Relaxed structures from a DFT study of randomly placed Zr atoms on Al sites in Al3Zr (I4/mmm); D023 structure, 2.9 per 100 lattice sites, or 4% of the Al sites

They can include metastable forms, forms that only their symmetry keeps from distorting, and reference structures, such as a clean host or a free molecule. Many lattices were held, and may come from another functional. Learned potentials proposed many of the starting structures, and made any amorphous part.

A periodic cell (150 Al and 58 Zr atoms), relaxed in PBEsol with the lattice free:
208
Lattice="-8.0512 -12.0328 -0.0045 12.0827 -8.0258 0.0022 0.0053 0.0029 17.1491" pbc="T T T"
Al -0.005 -14.033 -0.002
Al -6.049 -12.025 0
Al -2.027 -12.036 -0.002
Al 6.053 -12.031 0.006
Al -4.042 -10.02 0.001
Al 0 -10.031 -0.003
Al 8.073 -10.037 0.007
Al -2.022 -8.021 0.001
Al 10.08 -8.031 0.004
Al -4.024 -6.018 0.006
Al -0.008 -6.026 -0.002
Al -2.008 -4.018 0.008
Al -0.006 -2.01 0.006
Zr 0.035 -16.05 1.995
Zr 4.026 -16.038 2.036
Zr -4.04 -12.021 2.01
Zr 0.008 -12.018 2.006
Zr 4.033 -12.035 2.025
Zr 8.057 -12.036 2.03
Zr -4.031 -8.019 2.03
Zr -0.004 -8.025 2.02
Zr 4.019 -8.043 2.015
Zr 8.069 -8.042 2.008
Zr 0.005 -4.022 2.03
Zr 3.988 -4.018 2
Zr 0.001 -0.001 2.03
Al 2.031 -18.063 2.146
Al -2.01 -14.043 2.127
Al -6.045 -10.02 2.139
Al -2.018 -10.025 2.15
Al 2.014 -10.029 2.146
Al 6.045 -10.031 2.146
Al 2.001 -6.039 2.132
Al 6.041 -6.031 2.104
Al 2.022 -14.026 2.151
Al 6.044 -14.04 2.152
Al 10.077 -10.037 2.153
Al -2.016 -6.019 2.15
Al 1.999 -1.999 2.151
Al 4.04 -18.052 4.28
Al 2.011 -16.047 4.295
Al 6.044 -16.042 4.282
Al -4.076 -14.017 4.277
Al 0.027 -14.02 4.258
Al 4.043 -14.028 4.289
Al 8.054 -14.038 4.276
Al -6.045 -12.03 4.272
Al -2.003 -12.045 4.256
Al 2.009 -12.024 4.277
Al 6.046 -12.023 4.278
Al -4.036 -10.027 4.273
Al -0.004 -10.032 4.271
Al 4.035 -10.019 4.278
Al 8.06 -10.022 4.277
Al -2.018 -8.027 4.271
Al 2 -8.032 4.278
Al 6.047 -7.998 4.262
Al 10.081 -8.029 4.277
Al 3.976 -6.07 4.28
Al -0.002 -6.025 4.275
Al 8.1 -6.045 4.273
Al -2.009 -4.012 4.274
Al 2.02 -4.022 4.299
Zr 6.023 -4.034 4.253
Al 0.007 -2.011 4.277
Al 0.012 -16.017 6.391
Al 4.062 -16.048 6.448
Al -8.043 -12.033 6.407
Al -4.047 -12.034 6.409
Al 0.014 -12.046 6.429
Al 4.054 -12.006 6.422
Al 8.06 -12.029 6.395
Al -4.036 -8.016 6.408
Al -0.012 -8.027 6.399
Al 4.015 -8.02 6.444
Al 8.081 -8.027 6.403
Al -0.006 -4.021 6.411
Al 4.005 -4.044 6.449
Zr 2.053 -18.056 6.536
Zr -2.037 -14.048 6.498
Zr 2.088 -14.029 6.499
Zr 6.052 -14.024 6.528
Zr -6.032 -10.028 6.529
Zr -2.025 -10.026 6.518
Zr 2.015 -10.016 6.523
Zr 6.053 -10.012 6.522
Zr 10.078 -10.035 6.525
Zr -2.024 -6.02 6.516
Zr 1.977 -6.034 6.539
Zr 6.051 -6.046 6.54
Zr 1.992 -2.012 6.544
Al 6.051 -12.011 8.548
Al -4.031 -10.014 8.549
Al -0.017 -10.037 8.547
Al 8.078 -10.023 8.547
Al -4.023 -6.016 8.548
Al -0.037 -6.027 8.543
Al 8.099 -5.936 8.547
Al 4.052 -18.023 8.606
Al 2.129 -16.037 8.636
Al 6.027 -16.033 8.609
Al -4.039 -14.098 8.615
Zr 0.017 -14.075 8.617
Al 4.059 -14.054 8.613
Al -6.043 -12.042 8.552
Al -2.046 -12.049 8.561
Al 2.065 -12.02 8.553
Al 4.044 -9.97 8.599
Al -2.037 -8.019 8.552
Al 2.034 -8.022 8.601
Al 6.026 -8.006 8.594
Al 10.108 -8.035 8.551
Al -2.02 -4.015 8.555
Al 2.021 -4.027 8.607
Al 5.969 -4.026 8.634
Al -0.005 -2.028 8.554
Al 4.014 -6.02 8.661
Zr 2.01 -18.16 10.617
Zr 6.131 -13.942 10.622
Al -0.037 -11.99 10.627
Zr -5.972 -10.095 10.614
Zr 6.149 -10.064 10.613
Zr -2.066 -9.982 10.595
Zr 1.961 -10.034 10.613
Zr 10.086 -10.033 10.602
Zr -2.034 -6.021 10.603
Zr 1.829 -6.036 10.633
Zr 6.211 -6.038 10.643
Zr 1.928 -1.967 10.623
Zr -2.075 -14.031 10.677
Zr 2.108 -13.955 10.673
Al -4.045 -12.036 10.681
Al 4.085 -11.96 10.684
Al 8.104 -12.022 10.684
Al 8.099 -8.058 10.689
Al -4.049 -8.007 10.697
Al -0.058 -8.038 10.692
Al -0.042 -4.008 10.693
Al 0.005 -0.003 10.698
Al 0.093 -16.039 10.753
Zr 4.098 -16.051 10.932
Zr 4.037 -7.986 10.914
Zr 3.969 -4.095 10.942
Zr 0.016 -13.925 12.826
Al -0.041 -10.075 12.845
Al 4.033 -18.133 12.885
Al -1.93 -16.072 12.868
Al 1.995 -16.058 12.888
Al 6.145 -16.028 12.894
Al -4.044 -13.975 12.874
Al 4.073 -13.946 12.891
Al -6.044 -12.039 12.869
Al -2.088 -11.984 12.865
Al 2.074 -11.959 12.882
Al 6.11 -12.015 12.874
Al 4.071 -10.08 12.878
Al -4.023 -10.028 12.865
Al 8.105 -10.047 12.876
Al 10.078 -8.058 12.875
Al -2.034 -8.033 12.861
Al 1.911 -8.05 12.867
Al 6.16 -8.047 12.867
Al -3.985 -5.993 12.867
Al -0.069 -6.035 12.877
Al 4.028 -6.038 12.935
Al 8.109 -6.05 12.87
Al -2.01 -4.004 12.867
Al 1.89 -4.012 12.886
Al -0.029 -2.001 12.869
Al 2.029 -18.062 14.992
Al -2.008 -14.033 14.971
Al 2.031 -14.011 14.977
Al 6.072 -14.02 15.01
Al -6.03 -10.029 15.005
Al -2.039 -10.017 14.991
Al 2.025 -10.02 15.003
Al 6.077 -10.036 14.999
Al 10.082 -10.032 15.005
Al -2.012 -6.02 14.996
Al 1.987 -6.028 15.004
Al 6.065 -6.024 14.996
Zr 4.006 -4.025 15.044
Al 1.993 -2.002 14.996
Zr 4.032 -20.05 15.124
Zr 0.022 -16.046 15.105
Zr 4.062 -16.039 15.058
Zr -4.046 -12.038 15.136
Zr 4.071 -12.011 15.121
Zr 8.087 -12.033 15.139
Zr -4.03 -8.014 15.117
Zr -0.009 -8.037 15.117
Zr 4.041 -8.023 15.052
Zr 8.067 -8.042 15.137
Zr -0.007 -4.013 15.124
Zr -0.009 -11.993 15.152
Al 4.043 -18.035 17.142
Al 2.036 -16.033 17.135
Al 6.039 -16.042 17.145
Al -4.03 -14.051 17.13
Al 4.052 -14.042 17.142
Al 2.035 -12.03 17.145
Al 4.036 -10.016 17.142
Al 2.021 -8.024 17.133
Al 6.041 -8.036 17.136
Al 4.029 -6.028 17.12
Al 8.068 -6.012 17.131
Al 2.024 -4.024 17.14
Al 6.031 -4.004 17.111

A periodic cell (150 Al and 58 Zr atoms), relaxed in PBEsol with the lattice free:
208
Lattice="10.0262 2.0054 8.6081 2.0028 14.0617 -8.6109 -10.0275 10.0431 8.6059" pbc="T T T"
Zr 1.985 14.09 -6.486
Al -0.024 16.073 -6.458
Al 0.012 10.095 -4.298
Al 2.012 12.057 -4.273
Al -0.013 14.055 -4.299
Al 4.004 14.051 -4.293
Al -2.011 16.071 -4.305
Al 1.978 16.058 -4.309
Al 6.013 14.045 -2.161
Al -2.007 14.072 -2.168
Al 2.001 14.057 -2.157
Al -2.014 18.059 -2.159
Al 1.987 6.047 -2.134
Zr 0.053 8.123 -2.052
Al 2.024 10.07 -2.134
Al 1.98 18.066 -2.134
Zr -3.992 20.07 -2.056
Zr 0.001 12.073 -2.023
Zr 4.019 12.051 -2.02
Zr 3.999 16.039 -2.034
Zr 8.004 16.039 -2.034
Zr -0.013 16.053 -2.047
Al -0.038 6.029 -0.056
Al -2.011 8.017 -0.051
Al 0.031 1.977 0.008
Al 2.009 4.06 0.005
Al 4.014 6.033 0.017
Al 2.013 8.035 0.015
Al 6.01 8.038 0.026
Al 4.009 10.035 0.017
Al -0.003 10.063 0.005
Al 6.018 12.049 0.006
Al -2.012 12.083 -0.004
Al 2.004 12.065 0.001
Al 8.064 14.047 0.006
Al -4.016 14.074 0.001
Al 0.003 14.079 0.001
Al 3.999 14.062 0.005
Al 6.007 16.044 0.01
Al -2.005 16.074 0.003
Al 1.998 16.111 0.006
Al 10.024 16.072 0.005
Al -4.012 18.078 0.002
Al -0.022 18.086 0
Al 4.031 18.075 0.012
Al -6.013 20.046 0
Al -1.996 20.076 0
Al -4.055 22.094 0
Zr -0.032 4.004 2.021
Zr -3.988 8.038 2.033
Zr -0.009 8.05 2.024
Zr -3.998 12.073 2.035
Zr -0.016 12.075 2.014
Zr 4.003 12.069 2.028
Zr -4.011 16.073 2.042
Al 2.018 2.005 2.141
Zr 3.994 4.054 2.112
Al -2.008 6.026 2.12
Al 1.963 6.027 2.142
Al 6.022 6.019 2.134
Zr 3.999 8.04 2.121
Zr 8.017 8.039 2.115
Zr 8.016 12.052 2.05
Zr -0.009 16.066 2.054
Zr 4.012 16.059 2.052
Zr 8.006 16.065 2.053
Zr -8.014 20.046 2.115
Zr -3.999 20.072 2.054
Zr -0.049 20.075 2.124
Zr 4.062 20.086 2.115
Al -6.034 22.08 2.143
Al -2.012 22.086 2.147
Al -2.009 10.06 2.161
Al 1.987 10.068 2.164
Al 6.007 10.068 2.151
Al -6.008 14.075 2.154
Al -2.01 14.072 2.168
Al 1.996 14.07 2.162
Al 6.014 14.062 2.176
Al 10.035 14.056 2.155
Al -6.004 18.067 2.166
Al -2.018 18.062 2.159
Al 2.007 18.089 2.158
Al 6.022 18.064 2.156
Al 6.023 8.037 4.224
Al 3.997 1.982 4.331
Al 6.019 3.933 4.296
Al -2.009 3.996 4.289
Al 1.955 3.96 4.297
Al 3.993 5.922 4.287
Al 8.034 5.921 4.295
Al -4.007 6.017 4.29
Al -0.035 6.002 4.262
Al -5.981 8.03 4.3
Al -2.011 8.038 4.288
Al 1.901 8.032 4.285
Al 10.104 8.04 4.302
Al -3.991 10.053 4.291
Al -0.035 10.086 4.29
Al 4.002 10.174 4.286
Al 8.035 10.152 4.299
Al -5.989 12.045 4.278
Al -2.014 12.071 4.298
Al 1.978 12.097 4.267
Al 6.022 12.125 4.291
Al -7.999 14.046 4.3
Al -4.003 14.073 4.301
Al -0.024 14.074 4.297
Al 4.005 14.086 4.301
Al 8.021 14.087 4.302
Al -6.003 16.084 4.317
Al -2.013 16.086 4.309
Al 2.001 16.083 4.307
Al 6.017 16.08 4.305
Al -7.997 18.095 4.311
Al -4.011 18.074 4.316
Al -0.001 18.069 4.32
Al 4.008 18.069 4.311
Al -6.002 20.101 4.314
Al -2.016 20.074 4.311
Al 2.005 20.063 4.34
Al 6.034 20.071 4.292
Al -4.011 22.078 4.308
Al -0.013 22.091 4.314
Al 4.027 22.093 4.304
Al -2.01 24.098 4.313
Zr 4.071 8.029 6.21
Zr 7.982 8.031 6.242
Al -4.015 12.057 6.44
Al -0.016 12.08 6.439
Al -4.015 20.082 6.448
Al 3.993 3.951 6.483
Al 8.022 3.969 6.477
Zr 6.009 5.842 6.534
Zr 10.076 5.945 6.543
Zr -2.048 6.015 6.491
Zr 1.984 5.954 6.477
Al -4.004 8.026 6.462
Al -0.006 8.012 6.452
Zr -5.985 9.994 6.491
Zr -2.008 10.044 6.538
Zr 1.966 10.093 6.465
Zr 6.028 10.221 6.517
Al -7.98 12.031 6.469
Al 3.985 12.106 6.468
Al 8.037 12.107 6.461
Zr -6.014 14.117 6.501
Zr 1.992 14.121 6.504
Al -4.007 16.094 6.478
Al -0.018 16.092 6.47
Al 4.014 16.093 6.466
Al -0.013 20.066 6.474
Al 4.023 20.069 6.459
Zr 2.004 22.039 6.503
Al 0.003 24.084 6.464
Zr -2.017 14.089 6.553
Zr 6.023 14.097 6.56
Zr -6.014 18.084 6.574
Zr -2.012 18.082 6.578
Zr 2.001 18.077 6.59
Zr 6.016 18.077 6.57
Zr -2.022 22.073 6.568
Al 2.1 8.035 8.536
Al 6.009 8.035 8.496
Al 6.011 3.98 8.63
Al 8.012 6.045 8.557
Zr 0.002 6.064 8.626
Al 3.997 6.053 8.559
Al -2.06 8.026 8.607
Al 0.003 9.923 8.609
Al -8.012 10.033 8.617
Al -4.012 9.992 8.607
Al 4.01 9.979 8.551
Zr -5.997 12.048 8.607
Al -2.001 12.045 8.607
Zr 1.98 12.047 8.619
Al 5.984 12.086 8.621
Al -4.015 14.104 8.612
Al -0.007 14.104 8.609
Al 3.999 14.11 8.603
Al -2.012 16.08 8.623
Al 2.004 16.069 8.617
Al -0.016 18.078 8.629
Al 4.009 18.078 8.616
Al -2.01 20.076 8.623
Al 2.007 20.092 8.621
Al 0.001 22.053 8.609
Zr 2.004 24.09 8.608
Zr 6.018 6.015 10.637
Al 4.052 8.03 10.713
Zr -6.007 9.994 10.73
Zr -2.015 10.028 10.666
Zr 2.027 9.993 10.718
Zr -2.002 14.056 10.665
Zr 2.009 14.089 10.705
Zr 2.002 18.079 10.664
Al -0.007 8.008 10.807
Al -4.024 12.043 10.78
Al 0.009 12.034 10.792
Al 4.014 12.047 10.764
Al -0.004 16.067 10.768
Al -0.004 20.083 10.761
Al -0.003 10.032 12.898
Al -2.008 12.004 12.908
Al 2.026 12.028 12.935
Al 0.007 14.015 12.916
Al 1.997 10.018 15.084
Zr -0.01 12.063 15.111

A periodic cell (150 Al and 58 Zr atoms), relaxed in PBEsol with the lattice free:
208
Lattice="-12.0525 4.0152 -0.0001 -4.0158 -16.056 -0.0007 0.0004 0.0007 17.2439" pbc="T T T"
Al -3.964 -14.053 0.05
Al -14.074 -8.061 0.045
Zr -10.03 -8.042 0.011
Al -14.055 -12.006 0.05
Al -12.113 -10.034 0.067
Zr -12.068 -3.992 2.04
Zr -12.078 -0.003 2.025
Zr -8.052 0.017 2.01
Zr -3.975 -0.023 2.036
Al -5.988 -14.061 2.098
Zr -12.021 -12.154 2.076
Zr -8.024 -12.062 2.103
Zr -4.05 -11.969 2.137
Al -6.033 -10.007 2.124
Zr -4.01 -8.009 2.069
Zr -12.048 -7.94 2.128
Al -14.068 -5.974 2.129
Al -10.047 -5.997 2.137
Al -2.001 -6.029 2.137
Zr -8.048 -3.988 2.115
Zr -3.964 -4.021 2.095
Al -10.057 -1.985 2.15
Al -6.027 -2.024 2.117
Al -2.015 -2.03 2.124
Zr -0.062 -0.103 2.075
Al -5.991 1.975 2.071
Al -10.064 -10.03 2.174
Zr -8.004 -7.988 2.152
Al -6.001 -5.994 2.153
Al -10.078 1.981 2.157
Zr -14.086 -10.05 2.405
Al -7.921 -14.123 4.317
Al -4.128 -14.069 4.348
Zr -9.979 -12.138 4.326
Al -11.987 -10.035 4.348
Al -8.005 -9.985 4.343
Al -4.047 -9.982 4.336
Al -10.028 -7.992 4.349
Al -6.021 -8.007 4.323
Al -2.007 -8.014 4.318
Al -14.069 -7.925 4.344
Al -12.028 -5.97 4.331
Al -4.023 -6.019 4.324
Al -10.068 -4.013 4.326
Al -6 -4.028 4.343
Al -2.019 -4.024 4.313
Al -12.057 -2.009 4.301
Al -4.05 -2.011 4.303
Zr -8.012 -1.938 4.338
Al -2.019 -0.051 4.321
Al -10.125 0.022 4.314
Al -5.946 0.092 4.293
Al -12.091 1.97 4.321
Al -14.06 -12.142 4.354
Al -6.057 -12.006 4.374
Al -8.024 -5.986 4.355
Al -8.073 1.908 4.353
Al -12.047 -12.056 6.454
Al -8.012 -12.04 6.504
Al -4.027 -12.024 6.47
Zr -14.081 -10.03 6.51
Al -12.052 -8.011 6.459
Al -8.027 -8.014 6.464
Al -4.012 -8.02 6.456
Al -12.062 -4.017 6.454
Al -8.024 -3.998 6.459
Al -4.018 -4.03 6.456
Al -12.078 0.006 6.455
Al -8.052 0.002 6.535
Al -3.982 -0.001 6.464
Al -0.019 -0.017 6.475
Zr -5.997 -14.06 6.608
Zr -10.043 -10.018 6.603
Zr -6.014 -10.008 6.624
Zr -14.061 -6.016 6.58
Zr -10.042 -6.013 6.615
Zr -6.016 -6.034 6.615
Zr -2.008 -6.02 6.579
Zr -10.082 -2.001 6.611
Zr -5.988 -1.989 6.613
Zr -2.025 -2.026 6.593
Zr -10.082 2.011 6.604
Zr -5.998 1.982 6.642
Al -8.016 -14.042 8.642
Al -4 -14.049 8.62
Al -14.071 -12.028 8.617
Al -10.044 -12.038 8.642
Al -6.006 -12.041 8.636
Al -12.069 -10.039 8.612
Al -8.032 -10.034 8.635
Al -4.007 -10.033 8.632
Al -14.061 -8.036 8.615
Al -10.05 -8.037 8.622
Al -6.011 -8.024 8.636
Al -2.01 -8.027 8.628
Al -12.059 -6.022 8.623
Al -8.034 -6.016 8.626
Al -4.008 -6.023 8.627
Al -10.044 -4.011 8.627
Al -6.031 -4.011 8.625
Al -2.009 -4.021 8.625
Al -12.053 -2.008 8.625
Al -8.035 -2.008 8.641
Al -4.023 -2.009 8.626
Al -10.052 0.006 8.637
Al -6.024 0.011 8.64
Al -2 -0.005 8.632
Al -12.06 2.005 8.63
Al -8.044 2.026 8.634
Zr -6.019 -10.036 10.648
Zr -10.043 -6.014 10.643
Zr -6.028 -6.02 10.643
Zr -6.017 -14.052 10.653
Zr -10.044 -14.042 10.661
Zr -14.059 -10.038 10.665
Zr -10.045 -10.044 10.658
Zr -14.057 -6.025 10.664
Zr -2.008 -6.018 10.663
Zr -10.043 -2.003 10.662
Zr -6.026 -1.999 10.656
Zr -2.008 -2.011 10.656
Zr -10.043 2.012 10.659
Al -12.051 -12.041 10.799
Al -8.028 -12.042 10.799
Al -4.012 -12.044 10.791
Al -12.048 -8.032 10.787
Al -8.036 -8.03 10.802
Al -4.015 -8.027 10.798
Al -12.052 -4.011 10.795
Al -8.032 -4.008 10.788
Al -4.022 -4.014 10.784
Al -12.054 0.002 10.802
Al -8.034 0.005 10.8
Al -4.014 0.002 10.809
Al 0 -0.002 10.788
Al -8.023 -14.058 12.913
Al -4.021 -14.065 12.921
Al -10.054 -12.05 12.927
Al -14.054 -12.048 12.926
Al -6.019 -12.044 12.896
Al -12.044 -10.049 12.922
Al -8.039 -10.041 12.91
Al -4.02 -10.028 12.913
Al -14.058 -8.029 12.927
Al -10.053 -8.029 12.893
Al -6.02 -8.03 12.924
Al -12.043 -6.013 12.915
Al -8.044 -6.016 12.906
Al -4.022 -6.029 12.91
Al -14.054 -4.01 12.915
Al -10.055 -4.005 12.917
Al -6.027 -4.007 12.89
Al -2.001 -4.012 12.919
Al -12.049 -2.005 12.913
Al -8.027 -1.991 12.91
Al -4.029 -1.999 12.91
Al -10.045 0.001 12.917
Al -6.032 0.005 12.916
Al -1.997 -0.006 12.919
Al -12.051 2.013 12.919
Al -8.035 2.005 12.918
Al -6.009 -14.045 15.073
Zr -8.066 -12.055 15.099
Zr -3.96 -12.044 15.108
Al -14.058 -10.068 15.116
Al -10.062 -10.023 15.091
Al -6.013 -10.046 15.075
Zr -12.1 -8.033 15.128
Zr -8.014 -8.032 15.084
Al -14.058 -5.991 15.092
Al -10.062 -6.041 15.099
Al -6.023 -6.003 15.06
Al -1.996 -6.03 15.072
Zr -8.085 -3.998 15.085
Zr -3.969 -4.013 15.101
Al -10.056 -1.991 15.068
Al -6.029 -2.019 15.066
Al -1.995 -1.998 15.067
Al -10.046 2.004 15.052
Al -6.035 1.992 15.062
Zr -12.055 -12.06 15.181
Zr -4.009 -8.02 15.157
Zr -12.053 -3.997 15.175
Zr -12.051 0 15.182
Zr -8.043 0.01 15.164
Zr -4.013 -0.003 15.158
Zr -12.043 3.996 15.176
Al -8.058 -14.05 17.22
Al -10.025 -11.991 17.222
Zr -6.016 -12.033 17.217
Al -8.015 -10.025 17.241
Al -3.981 -10.014 17.227
Al -6.041 -8.003 17.232
Al -2.014 -8.021 17.227
Al -12.086 -6.013 17.226
Al -8.049 -6.015 17.232
Al -3.98 -6.02 17.223
Al -10.033 -4.027 17.227
Zr -6.031 -4.032 17.209
Al -2.021 -4.022 17.219
Al -12.06 -2.007 17.224
Al -8.058 -2.012 17.207
Al -3.988 -2.015 17.215
Al -6.013 -0.055 17.216
Al -10.051 -0.028 17.221
Al -2.004 0.036 17.218
Al -12.051 1.999 17.219
Al -8.033 1.987 17.222
